Relaxed structures from a DFT study of La on Zr's site in a stack of monoclinic ZrO2(010) between TiN(001) electrodes with 5.5 more O per nm²

They can include metastable forms and reference structures, such as a clean host or a free molecule. Learned potentials proposed many of the starting structures, and made any amorphous part.

A periodic cell (LaN60O124Ti60Zr55), relaxed in r2SCAN:
300
Lattice="10.6607 0 0 3.6445 10.1684 0 0.5174 -0.2549 30.6042" pbc="T T T"
Ti 5.826 7.703 0.006
N 4.833 1.318 0.144
N 11.242 2.264 0.112
N 7.204 3.042 0.149
N 11.953 6.401 0.136
Ti 9.866 6.661 0.053
N 6.114 9.855 0.103
N 8.93 0.42 0.188
N 3.046 3.895 0.194
N 9.563 4.702 0.244
N 5.403 5.63 0.187
N 7.839 7.243 0.224
N 3.675 8.136 0.188
N 10.22 8.947 0.218
Ti 11.32 2.16 2.128
N 0.359 0.087 2.209
Ti 8.97 0.504 2.184
N 6.873 0.926 2.182
Ti 4.79 1.354 2.171
N 2.728 1.768 2.198
N 9.255 2.596 2.183
Ti 7.2 3.026 2.205
N 5.111 3.471 2.167
Ti 3.031 3.841 2.219
N 11.65 4.296 2.171
Ti 9.577 4.675 2.246
N 7.492 5.147 2.215
N 3.359 6.023 2.187
Ti 11.969 6.413 2.239
N 9.894 6.825 2.206
N 5.754 7.726 2.188
Ti 3.681 8.192 2.205
N 12.272 8.541 2.184
N 8.138 9.392 2.158
Ti 6.049 9.89 2.159
Ti 5.411 5.585 2.254
Ti 7.823 7.254 2.262
Ti 10.218 8.983 2.251
N 8.942 0.504 4.328
Ti 6.873 0.921 4.319
N 4.798 1.342 4.305
Ti 2.731 1.754 4.329
N 11.333 2.185 4.31
Ti 9.273 2.598 4.32
N 7.193 3.037 4.311
Ti 5.108 3.458 4.317
N 3.05 3.879 4.336
Ti 11.662 4.274 4.304
N 9.579 4.715 4.337
Ti 7.494 5.149 4.333
N 5.43 5.591 4.339
Ti 3.364 6.014 4.313
N 11.955 6.423 4.318
Ti 9.883 6.837 4.328
Ti 5.739 7.72 4.299
N 3.675 8.139 4.333
Ti 12.268 8.566 4.332
N 10.195 8.967 4.329
Ti 8.123 9.399 4.277
N 6.058 9.825 4.32
Ti 0.35 0.093 4.353
N 7.811 7.274 4.351
Ti 8.926 0.544 6.433
Ti 4.792 1.303 6.435
N 2.741 1.752 6.439
N 9.273 2.605 6.441
Ti 7.23 3.022 6.41
N 5.138 3.463 6.427
Ti 9.587 4.682 6.427
N 7.512 5.154 6.446
Ti 5.428 5.627 6.441
Ti 11.96 6.418 6.399
Ti 7.78 7.309 6.445
Ti 3.694 8.137 6.446
Ti 10.153 8.99 6.409
N 8.111 9.39 6.438
N 0.326 0.088 6.481
N 6.872 0.921 6.456
Ti 11.329 2.195 6.483
Ti 3.047 3.875 6.475
N 11.658 4.303 6.502
N 3.357 6.018 6.515
N 9.868 6.84 6.465
N 5.731 7.712 6.473
N 12.254 8.58 6.451
Ti 6.068 9.8 6.522
N 11.905 6.563 8.349
N 4.872 1.416 8.376
N 9.573 4.687 8.45
N 5.477 5.543 8.425
N 11.339 2.164 8.455
N 7.253 3.017 8.472
N 3.147 3.797 8.452
N 7.81 7.26 8.521
N 3.626 8.172 8.512
N 10.155 8.956 8.455
N 5.918 9.83 8.465
N 8.904 0.556 8.567
Ti 5.171 3.445 8.585
Ti 0.283 0.152 8.74
Ti 6.883 0.966 8.712
Ti 7.487 5.144 8.725
Ti 9.922 6.749 8.668
Ti 12.187 8.559 8.669
Ti 3.265 6.103 8.766
Ti 11.709 4.271 8.906
Ti 2.884 1.599 9.018
Ti 5.623 7.64 9.041
Ti 9.31 2.685 9.081
Ti 8.251 9.157 9.08
O 12.697 5.319 10.132
O 3.807 0.408 10.248
O 4.411 6.597 10.404
O 5.318 3.277 10.457
O 10.678 3.583 10.48
O 7.508 5.086 10.531
O 10.143 6.257 10.5
O 10.704 0.501 10.623
O 6.838 0.786 10.596
O 2.366 2.365 10.624
O 6.303 8.264 10.637
O 12.013 8.581 10.554
O 8.975 8.604 10.748
O 8.569 2.51 10.942
Zr 8.789 0.254 11.52
La 3.562 4.439 11.495
Zr 9.156 4.63 11.59
Zr 6.444 2.461 11.935
Zr 11.552 2.116 12.017
Zr 10.625 7.577 11.992
Zr 7.835 9.748 11.972
Zr 5.294 7.338 12.192
O 4.878 1.249 12.812
O 9.156 6.265 12.866
O 10.048 1.09 13.002
O 3.799 6.202 13.01
O 12.07 8.864 13.049
O 2.195 0.892 13.114
O 10.353 3.627 13.116
O 7.723 3.705 13.111
O 7.492 1.093 13.18
O 2.23 3.443 13.187
O 5.104 3.601 13.219
O 4.177 8.691 13.186
O 9.424 8.804 13.242
O 11.725 6.291 13.265
O 6.776 8.599 13.252
O 6.45 6.163 13.383
Zr 13.345 7.435 14.111
Zr 3.631 2.258 14.189
Zr 8.948 2.344 14.215
Zr 8.08 7.29 14.254
Zr 11.615 4.619 14.594
Zr 5.376 9.637 14.637
Zr 6.252 4.561 14.654
Zr 10.754 9.7 14.658
O 3.448 0.581 15.347
O 8.737 0.65 15.425
O 2.564 5.717 15.366
O 7.927 5.663 15.44
O 4.799 3.2 15.721
O 7.491 3.175 15.744
O 10.176 3.241 15.685
O 3.929 8.305 15.709
O 9.287 8.29 15.736
O 11.93 8.318 15.713
O 2.165 3.212 15.754
O 6.603 8.285 15.786
O 0.782 0.647 16.001
O 6.081 0.646 16.003
O 10.6 5.713 16.026
O 5.266 5.688 16.063
Zr 3.559 4.612 16.775
Zr 8.936 4.584 16.826
Zr 8.051 9.667 16.806
Zr 13.391 9.691 16.791
Zr 6.197 2.316 17.242
Zr 11.557 2.323 17.231
Zr 5.341 7.391 17.245
Zr 10.688 7.396 17.231
O 4.494 1.22 17.955
O 9.841 1.237 17.957
O 3.626 6.317 17.952
O 8.986 6.308 17.963
O 2.316 3.706 18.295
O 7.648 3.696 18.298
O 10.323 3.706 18.345
O 6.796 8.783 18.305
O 12.126 8.784 18.269
O 4.981 3.701 18.356
O 4.129 8.798 18.353
O 9.46 8.79 18.352
O 1.834 1.222 18.668
O 7.155 1.221 18.675
O 6.297 6.31 18.699
O 11.63 6.314 18.694
Zr 3.543 2.313 19.396
Zr 8.877 2.303 19.398
Zr 8.021 7.39 19.405
Zr 13.352 7.401 19.4
Zr 6.25 4.592 19.846
Zr 11.585 4.6 19.841
Zr 5.4 9.679 19.844
Zr 10.724 9.679 19.839
O 8.8 0.592 20.549
O 2.647 5.675 20.549
O 7.977 5.666 20.548
O 3.473 0.592 20.553
O 4.811 3.198 20.893
O 10.135 3.206 20.881
O 3.962 8.284 20.893
O 9.289 8.281 20.891
O 11.953 8.287 20.942
O 2.147 3.206 20.955
O 7.478 3.206 20.978
O 6.622 8.282 20.958
O 0.786 0.603 21.272
O 6.143 0.585 21.295
O 5.315 5.664 21.314
O 10.635 5.669 21.307
Zr 3.588 4.587 22.009
Zr 8.915 4.585 22.021
Zr 8.054 9.669 22.006
Zr 13.396 9.68 21.998
Zr 6.201 2.319 22.443
Zr 11.523 2.333 22.433
Zr 10.676 7.396 22.431
Zr 5.355 7.387 22.456
O 4.504 1.208 23.159
O 9.817 1.219 23.197
O 3.633 6.3 23.166
O 8.951 6.314 23.158
O 2.316 3.718 23.503
O 10.322 3.714 23.542
O 4.1 8.77 23.531
O 6.774 8.765 23.495
O 9.441 8.775 23.54
O 12.104 8.791 23.474
O 4.992 3.694 23.563
O 7.666 3.706 23.554
O 1.838 1.223 23.806
O 7.173 1.257 23.882
O 6.278 6.291 23.934
O 11.641 6.307 23.881
Zr 3.531 2.3 24.583
Zr 8.901 2.324 24.645
Zr 7.982 7.362 24.609
Zr 13.315 7.37 24.589
Zr 5.318 9.724 25.017
Zr 10.684 9.712 24.975
Zr 6.283 4.559 25.105
Zr 11.609 4.618 25.079
O 3.336 0.612 25.743
O 7.925 5.718 25.84
O 8.641 0.699 25.89
O 2.623 5.682 25.883
O 4.835 3.129 26.086
O 2.193 3.167 26.14
O 10.22 3.28 26.059
O 3.847 8.301 26.053
O 9.206 8.287 26.092
O 11.893 8.381 26.09
O 6.495 8.338 26.188
O 5.881 0.541 26.336
O 11.244 0.673 26.305
O 7.529 3.237 26.312
O 10.575 5.84 26.405
O 5.203 5.6 26.47
Zr 7.899 9.652 27.204
Zr 13.316 9.672 27.238
Zr 3.612 4.418 27.274
Zr 9.082 4.676 27.272
Zr 5.126 7.336 27.518
Zr 6.218 2.117 27.554
Zr 11.556 2.257 27.627
Zr 10.591 7.642 27.588
O 4.429 1.137 28.373
O 4.21 8.929 28.464
O 10.026 3.313 28.581
O 2.054 3.795 28.628
O 12.263 8.38 28.638
O 2.082 0.817 28.662
O 7.436 0.955 28.685
O 10.209 0.981 28.692
O 5.279 3.513 28.706
O 3.893 5.995 28.663
O 9.146 8.789 28.668
O 7.765 4.839 28.763
O 10.136 6.162 28.813
O 6.577 7.614 28.794
Ti 0.76 -0.109 29.953
Ti 3.359 1.244 30.037
Ti 9.793 2.399 30.251
Ti 7.382 0.764 30.481
Ti 12.292 4.017 30.509
Ti 7.955 4.892 30.519
Ti 12.675 8.305 30.545
Ti 5.519 3.341 30.575
Ti 3.883 5.897 30.557
Ti 8.803 9.018 30.574

A periodic cell (LaN60O124Ti60Zr55), relaxed in r2SCAN:
300
Lattice="10.6607 0 0 3.6445 10.1684 0 0.5174 -0.2549 30.6042" pbc="T T T"
Ti 5.843 7.731 0.003
N 4.846 1.343 0.15
N 11.248 2.285 0.119
N 11.965 6.419 0.136
Ti 9.881 6.678 0.056
N 6.132 9.874 0.107
N 8.941 0.44 0.194
N 7.221 3.062 0.158
N 3.06 3.92 0.198
N 5.42 5.649 0.186
N 7.853 7.266 0.226
N 3.691 8.161 0.186
N 10.234 8.97 0.224
N 9.577 4.72 0.255
Ti 11.334 2.183 2.115
N 0.377 0.113 2.215
Ti 8.985 0.53 2.193
N 6.889 0.95 2.188
Ti 4.81 1.378 2.179
N 2.741 1.795 2.207
N 9.274 2.617 2.205
Ti 7.215 3.048 2.216
N 5.125 3.495 2.173
Ti 3.044 3.862 2.22
N 11.665 4.314 2.177
N 7.509 5.17 2.22
N 3.377 6.048 2.182
Ti 11.983 6.439 2.237
N 9.91 6.847 2.21
N 5.771 7.749 2.184
Ti 3.699 8.214 2.2
N 12.289 8.561 2.182
N 8.155 9.417 2.164
Ti 6.069 9.915 2.172
Ti 9.593 4.687 2.256
Ti 5.429 5.61 2.252
Ti 7.841 7.278 2.265
Ti 10.231 9.011 2.256
N 8.964 0.525 4.325
Ti 6.893 0.954 4.334
N 4.811 1.373 4.31
Ti 2.739 1.79 4.336
N 11.353 2.211 4.33
N 7.209 3.064 4.315
Ti 5.114 3.487 4.322
Ti 11.687 4.299 4.309
N 9.598 4.741 4.349
Ti 7.511 5.172 4.337
N 5.45 5.615 4.337
Ti 3.386 6.035 4.299
N 11.974 6.446 4.312
Ti 9.898 6.855 4.335
Ti 5.761 7.752 4.295
N 3.696 8.167 4.329
Ti 12.291 8.586 4.328
N 10.214 8.992 4.323
Ti 8.142 9.429 4.285
N 6.078 9.854 4.326
Ti 0.372 0.124 4.352
Ti 9.301 2.619 4.358
N 3.066 3.909 4.351
N 7.83 7.3 4.35
Ti 8.968 0.543 6.419
Ti 4.8 1.35 6.432
Ti 7.222 3.07 6.399
N 5.139 3.499 6.439
Ti 9.628 4.705 6.44
Ti 5.446 5.648 6.435
Ti 11.993 6.438 6.391
Ti 7.784 7.331 6.433
Ti 3.73 8.159 6.438
N 12.276 8.599 6.44
Ti 10.168 9.018 6.385
N 0.359 0.112 6.473
N 6.891 0.951 6.459
N 2.756 1.79 6.466
N 9.296 2.629 6.49
Ti 3.045 3.922 6.528
N 11.677 4.334 6.465
N 7.539 5.177 6.452
N 3.386 6.051 6.5
N 9.878 6.87 6.464
N 5.757 7.74 6.459
N 8.134 9.417 6.459
Ti 6.085 9.829 6.509
Ti 11.378 2.226 6.57
N 11.895 6.581 8.317
N 4.892 1.458 8.372
N 5.51 5.57 8.416
N 10.192 8.998 8.434
N 8.941 0.527 8.545
N 11.326 2.162 8.512
N 7.235 3.055 8.463
N 3.101 3.91 8.538
N 9.64 4.692 8.521
N 7.818 7.302 8.528
N 3.671 8.208 8.496
N 5.985 9.833 8.491
Ti 5.187 3.485 8.628
Ti 9.905 6.834 8.619
Ti 12.192 8.592 8.646
Ti 6.9 1.006 8.653
Ti 7.508 5.157 8.742
Ti 0.297 0.116 8.802
Ti 9.291 2.643 8.773
Ti 3.407 6.197 8.777
Ti 8.296 9.247 9.006
Ti 2.911 1.573 9.052
Ti 11.736 4.574 9.095
Ti 5.757 7.701 9.078
O 3.973 0.411 10.228
O 12.906 5.757 10.167
O 10.221 6.281 10.444
O 4.585 6.662 10.378
O 5.269 3.325 10.488
O 7.584 5.059 10.521
O 12.008 8.613 10.527
O 6.981 0.981 10.579
O 10.778 0.319 10.652
O 2.427 2.166 10.692
O 9.166 2.531 10.687
O 6.396 8.331 10.715
O 9.078 8.62 10.714
O 11.291 3.96 10.812
Zr 8.805 0.262 11.475
La 3.397 4.402 11.495
Zr 9.31 4.627 11.483
Zr 7.848 9.63 11.931
Zr 11.487 2.106 11.976
Zr 6.261 2.405 12.027
Zr 10.643 7.584 11.97
Zr 5.295 7.334 12.205
O 4.777 1.188 12.838
O 9.129 6.247 12.783
O 3.763 6.194 12.947
O 9.983 1.09 12.973
O 7.643 3.609 13.013
O 12.067 8.839 13.031
O 10.258 3.62 13.146
O 2.067 0.915 13.212
O 7.437 1.049 13.163
O 2.153 3.419 13.213
O 4.981 3.587 13.249
O 4.162 8.665 13.211
O 9.414 8.766 13.234
O 11.69 6.266 13.273
O 6.769 8.586 13.288
O 6.425 6.134 13.391
Zr 13.327 7.402 14.102
Zr 3.532 2.225 14.221
Zr 8.881 2.331 14.197
Zr 8.081 7.236 14.233
Zr 11.57 4.587 14.592
Zr 6.205 4.534 14.651
Zr 5.351 9.608 14.659
Zr 10.737 9.668 14.653
O 2.553 5.673 15.344
O 3.408 0.552 15.388
O 8.713 0.62 15.411
O 7.926 5.6 15.398
O 7.442 3.143 15.722
O 4.759 3.164 15.74
O 10.133 3.203 15.691
O 9.268 8.249 15.725
O 3.903 8.267 15.722
O 11.909 8.284 15.71
O 2.124 3.182 15.769
O 6.592 8.236 15.803
O 0.748 0.607 16.033
O 6.059 0.604 16.007
O 10.582 5.679 16.041
O 5.252 5.653 16.069
Zr 8.908 4.55 16.826
Zr 3.528 4.584 16.779
Zr 8.03 9.625 16.806
Zr 13.36 9.665 16.788
Zr 6.159 2.282 17.238
Zr 11.519 2.293 17.239
Zr 5.316 7.368 17.249
Zr 10.663 7.367 17.23
O 4.469 1.185 17.963
O 9.802 1.21 17.963
O 3.596 6.291 17.95
O 8.948 6.284 17.95
O 2.287 3.682 18.302
O 7.616 3.667 18.289
O 6.769 8.759 18.316
O 12.099 8.758 18.271
O 4.952 3.673 18.364
O 10.291 3.682 18.352
O 4.102 8.771 18.362
O 9.437 8.758 18.355
O 1.804 1.201 18.681
O 7.125 1.197 18.682
O 6.269 6.286 18.706
O 11.6 6.291 18.702
Zr 3.519 2.287 19.397
Zr 8.847 2.281 19.401
Zr 7.998 7.364 19.406
Zr 13.329 7.378 19.401
Zr 6.225 4.566 19.845
Zr 11.563 4.574 19.843
Zr 5.377 9.654 19.847
Zr 10.701 9.654 19.838
O 7.961 5.639 20.544
O 3.451 0.569 20.561
O 8.778 0.571 20.554
O 2.628 5.652 20.551
O 4.789 3.175 20.899
O 10.114 3.183 20.886
O 3.941 8.261 20.898
O 9.268 8.259 20.894
O 11.934 8.265 20.945
O 2.128 3.185 20.961
O 7.456 3.184 20.98
O 6.603 8.258 20.963
O 0.768 0.581 21.28
O 6.124 0.562 21.301
O 5.299 5.642 21.319
O 10.619 5.646 21.313
Zr 3.569 4.569 22.009
Zr 8.898 4.566 22.02
Zr 8.036 9.65 22.006
Zr 13.377 9.663 21.998
Zr 6.182 2.299 22.444
Zr 11.507 2.313 22.435
Zr 10.66 7.376 22.431
Zr 5.338 7.368 22.457
O 4.491 1.188 23.167
O 9.803 1.201 23.203
O 3.617 6.283 23.17
O 8.934 6.297 23.158
O 2.302 3.702 23.508
O 10.308 3.699 23.546
O 4.086 8.754 23.537
O 6.758 8.751 23.497
O 9.426 8.757 23.546
O 12.088 8.776 23.476
O 4.978 3.676 23.568
O 7.652 3.69 23.557
O 1.829 1.209 23.811
O 7.16 1.243 23.886
O 6.266 6.276 23.935
O 11.629 6.294 23.886
Zr 3.52 2.285 24.587
Zr 8.89 2.312 24.645
Zr 7.97 7.35 24.608
Zr 13.305 7.36 24.591
Zr 5.309 9.711 25.017
Zr 10.673 9.698 24.973
Zr 6.272 4.548 25.104
Zr 11.6 4.605 25.077
O 3.326 0.6 25.755
O 7.917 5.705 25.837
O 8.628 0.692 25.895
O 2.614 5.675 25.887
O 4.826 3.122 26.091
O 2.187 3.162 26.143
O 10.211 3.269 26.062
O 3.84 8.291 26.06
O 9.194 8.269 26.101
O 11.888 8.374 26.091
O 6.488 8.323 26.182
O 5.871 0.523 26.34
O 11.239 0.668 26.307
O 7.521 3.23 26.319
O 10.568 5.829 26.41
O 5.2 5.598 26.473
Zr 7.888 9.63 27.21
Zr 13.312 9.672 27.239
Zr 3.608 4.421 27.273
Zr 9.073 4.67 27.266
Zr 6.21 2.103 27.549
Zr 5.123 7.335 27.523
Zr 11.554 2.256 27.626
Zr 10.592 7.638 27.587
O 4.428 1.124 28.378
O 4.21 8.935 28.464
O 10.033 3.325 28.587
O 2.058 3.798 28.631
O 12.261 8.389 28.642
O 2.078 0.828 28.669
O 7.441 0.969 28.692
O 10.208 0.988 28.693
O 5.288 3.507 28.71
O 3.901 5.997 28.668
O 9.162 8.796 28.673
O 7.773 4.86 28.768
O 10.152 6.168 28.823
O 6.588 7.653 28.785
Ti 0.763 -0.099 29.949
Ti 3.372 1.251 30.035
Ti 9.799 2.419 30.251
Ti 7.397 0.785 30.487
Ti 12.305 4.039 30.505
Ti 7.967 4.912 30.524
Ti 12.685 8.324 30.547
Ti 5.533 3.354 30.573
Ti 3.9 5.912 30.568
Ti 8.821 9.037 30.572

A periodic cell (N60O124Ti60Zr56), relaxed in r2SCAN:
300
Lattice="10.6607 0 0 3.6445 10.1684 0 0.5174 -0.2549 30.6042" pbc="T T T"
Ti 5.852 7.702 0.016
N 11.262 2.253 0.131
N 11.977 6.397 0.147
Ti 9.89 6.654 0.063
N 6.139 9.848 0.117
N 8.952 0.416 0.207
N 4.859 1.312 0.158
N 7.237 3.031 0.171
N 3.073 3.885 0.201
N 5.429 5.621 0.198
N 7.863 7.236 0.238
N 3.7 8.136 0.197
N 10.244 8.939 0.233
N 9.587 4.694 0.263
Ti 11.344 2.151 2.145
N 0.386 0.081 2.232
Ti 8.996 0.497 2.204
N 6.905 0.916 2.205
Ti 4.821 1.344 2.193
N 2.755 1.76 2.211
N 9.284 2.587 2.226
Ti 7.232 3.013 2.229
N 5.14 3.463 2.18
Ti 3.057 3.826 2.23
N 11.676 4.284 2.178
N 7.521 5.138 2.233
N 3.388 6.02 2.189
N 9.923 6.815 2.224
N 5.783 7.718 2.198
Ti 3.708 8.187 2.217
N 12.301 8.533 2.2
N 8.169 9.384 2.173
Ti 6.079 9.883 2.182
Ti 9.605 4.659 2.266
Ti 5.442 5.577 2.265
Ti 11.993 6.411 2.251
Ti 7.857 7.247 2.279
Ti 10.248 8.98 2.269
N 8.976 0.489 4.349
N 4.828 1.334 4.32
Ti 2.756 1.744 4.343
N 11.366 2.175 4.341
N 7.221 3.029 4.327
Ti 5.136 3.447 4.332
N 3.082 3.874 4.333
Ti 11.697 4.27 4.31
N 5.463 5.583 4.342
Ti 3.394 6.014 4.308
N 11.99 6.411 4.341
Ti 5.775 7.718 4.308
N 3.708 8.131 4.347
N 10.229 8.954 4.345
Ti 8.156 9.393 4.294
N 6.091 9.818 4.332
Ti 0.381 0.083 4.376
Ti 6.909 0.911 4.359
Ti 9.304 2.586 4.39
N 9.611 4.706 4.361
Ti 7.53 5.141 4.355
Ti 9.92 6.823 4.358
N 7.846 7.265 4.366
Ti 12.302 8.547 4.353
Ti 4.812 1.291 6.429
Ti 7.236 3.034 6.411
N 5.163 3.451 6.447
Ti 5.456 5.623 6.426
Ti 12.016 6.385 6.449
Ti 10.187 8.967 6.431
N 0.371 0.082 6.51
Ti 8.982 0.497 6.459
N 6.904 0.911 6.482
N 2.773 1.745 6.479
Ti 11.386 2.206 6.521
N 9.304 2.595 6.53
Ti 3.063 3.884 6.457
N 11.693 4.294 6.454
Ti 9.65 4.68 6.456
N 7.549 5.143 6.47
N 3.403 6.014 6.507
N 9.91 6.823 6.491
Ti 7.809 7.303 6.459
N 5.77 7.702 6.483
Ti 3.734 8.121 6.462
N 12.291 8.554 6.479
N 8.148 9.38 6.46
Ti 6.098 9.79 6.513
N 4.888 1.381 8.412
N 3.16 3.824 8.411
N 5.506 5.526 8.412
N 11.974 6.488 8.419
N 11.389 2.193 8.546
N 7.223 3.03 8.498
N 9.633 4.662 8.539
N 7.836 7.281 8.545
N 3.677 8.17 8.523
N 10.19 8.962 8.464
N 6.013 9.799 8.477
N 8.953 0.484 8.589
Ti 6.888 0.956 8.639
Ti 5.184 3.47 8.59
Ti 9.955 6.712 8.636
Ti 9.262 2.647 8.741
Ti 7.494 5.121 8.727
Ti 12.229 8.543 8.689
Ti 0.336 0.092 8.789
Ti 3.438 6.09 8.815
Ti 2.918 1.634 8.978
Ti 5.762 7.679 9.032
Ti 8.255 9.247 9.06
Ti 11.909 4.166 9.177
O 3.724 0.555 10.32
O 2.453 5.384 10.285
O 4.611 6.636 10.348
O 7.509 4.999 10.534
O 10.098 6.382 10.499
O 6.93 1.019 10.589
O 2.408 2.654 10.57
O 5.067 3.459 10.561
O 12.009 8.626 10.569
O 10.847 0.387 10.652
O 9.131 2.48 10.737
O 6.404 8.321 10.691
O 9.025 8.783 10.749
O 11.076 4.026 10.845
Zr 8.818 0.333 11.435
Zr 9.218 4.684 11.523
Zr 3.502 4.38 11.632
Zr 11.435 2.201 11.887
Zr 6.282 2.479 11.963
Zr 10.579 7.663 11.988
Zr 7.77 9.759 11.96
Zr 5.294 7.328 12.141
O 3.66 6.13 12.75
O 4.811 1.295 12.839
O 9.079 6.302 12.824
O 10.004 1.11 12.97
O 7.637 3.663 13.024
O 2.08 1.01 13.134
O 2.247 3.576 13.056
O 12.04 8.886 13.051
O 7.434 1.114 13.151
O 10.277 3.631 13.17
O 4.938 3.716 13.176
O 4.14 8.621 13.167
O 11.629 6.335 13.293
O 6.723 8.632 13.263
O 9.361 8.838 13.257
O 6.37 6.18 13.406
Zr 13.295 7.412 14.05
Zr 3.52 2.286 14.191
Zr 8.888 2.341 14.191
Zr 8.036 7.305 14.247
Zr 6.212 4.564 14.646
Zr 11.544 4.647 14.576
Zr 5.314 9.653 14.602
Zr 10.732 9.706 14.64
O 3.397 0.586 15.322
O 2.577 5.698 15.281
O 8.704 0.652 15.41
O 7.908 5.645 15.399
O 2.107 3.212 15.683
O 4.762 3.198 15.689
O 7.439 3.175 15.719
O 10.12 3.237 15.698
O 3.889 8.305 15.676
O 9.249 8.28 15.732
O 11.904 8.305 15.692
O 6.56 8.294 15.775
O 0.742 0.641 15.999
O 6.047 0.638 15.999
O 10.591 5.707 16.034
O 5.25 5.681 16.06
Zr 3.526 4.616 16.752
Zr 8.897 4.578 16.822
Zr 8.008 9.671 16.785
Zr 13.355 9.681 16.771
Zr 6.158 2.308 17.23
Zr 11.505 2.322 17.215
Zr 5.306 7.403 17.231
Zr 10.652 7.407 17.225
O 4.447 1.227 17.93
O 9.8 1.236 17.942
O 3.572 6.325 17.907
O 8.944 6.314 17.94
O 2.277 3.703 18.25
O 4.942 3.705 18.337
O 7.611 3.692 18.281
O 10.283 3.707 18.345
O 4.093 8.796 18.34
O 6.76 8.786 18.292
O 9.422 8.795 18.346
O 12.089 8.784 18.255
O 1.79 1.229 18.664
O 7.111 1.224 18.675
O 6.252 6.317 18.693
O 11.587 6.321 18.695
Zr 3.505 2.315 19.383
Zr 8.844 2.3 19.395
Zr 7.988 7.392 19.397
Zr 13.32 7.399 19.391
Zr 6.219 4.592 19.835
Zr 11.553 4.6 19.833
Zr 5.371 9.68 19.835
Zr 10.694 9.676 19.835
O 3.454 0.589 20.534
O 8.779 0.586 20.537
O 2.634 5.665 20.522
O 7.956 5.66 20.529
O 2.12 3.206 20.939
O 4.785 3.196 20.878
O 10.108 3.202 20.876
O 3.936 8.281 20.881
O 9.263 8.277 20.884
O 11.929 8.282 20.935
O 7.45 3.205 20.969
O 6.596 8.283 20.95
O 0.769 0.598 21.273
O 6.124 0.579 21.297
O 5.299 5.659 21.313
O 10.619 5.663 21.306
Zr 3.567 4.585 22.002
Zr 8.892 4.583 22.016
Zr 8.031 9.668 22
Zr 13.375 9.677 21.994
Zr 6.181 2.316 22.442
Zr 11.503 2.33 22.433
Zr 10.657 7.393 22.432
Zr 5.336 7.384 22.455
O 4.478 1.21 23.148
O 8.928 6.314 23.148
O 9.795 1.218 23.188
O 3.608 6.301 23.153
O 2.299 3.714 23.494
O 7.648 3.702 23.547
O 10.303 3.714 23.539
O 4.084 8.768 23.53
O 6.758 8.763 23.49
O 9.423 8.774 23.54
O 12.087 8.787 23.47
O 4.973 3.692 23.559
O 1.817 1.224 23.813
O 7.149 1.257 23.887
O 6.258 6.291 23.935
O 11.621 6.307 23.885
Zr 3.516 2.297 24.587
Zr 8.886 2.323 24.646
Zr 7.967 7.361 24.613
Zr 13.302 7.368 24.594
Zr 5.309 9.718 25.021
Zr 10.673 9.706 24.977
Zr 6.271 4.557 25.107
Zr 11.597 4.615 25.081
O 3.334 0.605 25.744
O 7.92 5.709 25.835
O 8.639 0.692 25.884
O 2.616 5.678 25.88
O 4.829 3.124 26.088
O 2.187 3.167 26.14
O 10.214 3.27 26.058
O 3.842 8.296 26.057
O 9.199 8.277 26.097
O 11.887 8.378 26.093
O 6.491 8.332 26.188
O 5.877 0.529 26.344
O 11.246 0.667 26.316
O 7.524 3.233 26.312
O 10.568 5.832 26.412
O 5.198 5.6 26.472
Zr 7.895 9.642 27.216
Zr 13.315 9.672 27.247
Zr 3.611 4.418 27.281
Zr 9.079 4.665 27.274
Zr 5.125 7.333 27.532
Zr 6.219 2.107 27.559
Zr 11.568 2.251 27.638
Zr 10.592 7.639 27.598
O 4.438 1.129 28.383
O 4.209 8.924 28.47
O 10.04 3.312 28.586
O 2.071 3.78 28.638
O 12.268 8.379 28.644
O 2.092 0.807 28.673
O 7.45 0.959 28.692
O 10.219 0.979 28.704
O 5.299 3.506 28.713
O 3.906 5.987 28.673
O 9.157 8.787 28.676
O 7.784 4.832 28.779
O 10.158 6.158 28.826
O 6.588 7.617 28.796
Ti 0.773 -0.117 29.965
Ti 3.374 1.234 30.053
Ti 9.812 2.397 30.256
Ti 7.406 0.762 30.489
Ti 12.317 4.008 30.536
Ti 7.977 4.887 30.538
Ti 5.538 3.331 30.584
Ti 3.91 5.891 30.579
Ti 12.696 8.295 30.556
Ti 8.827 9.014 30.593
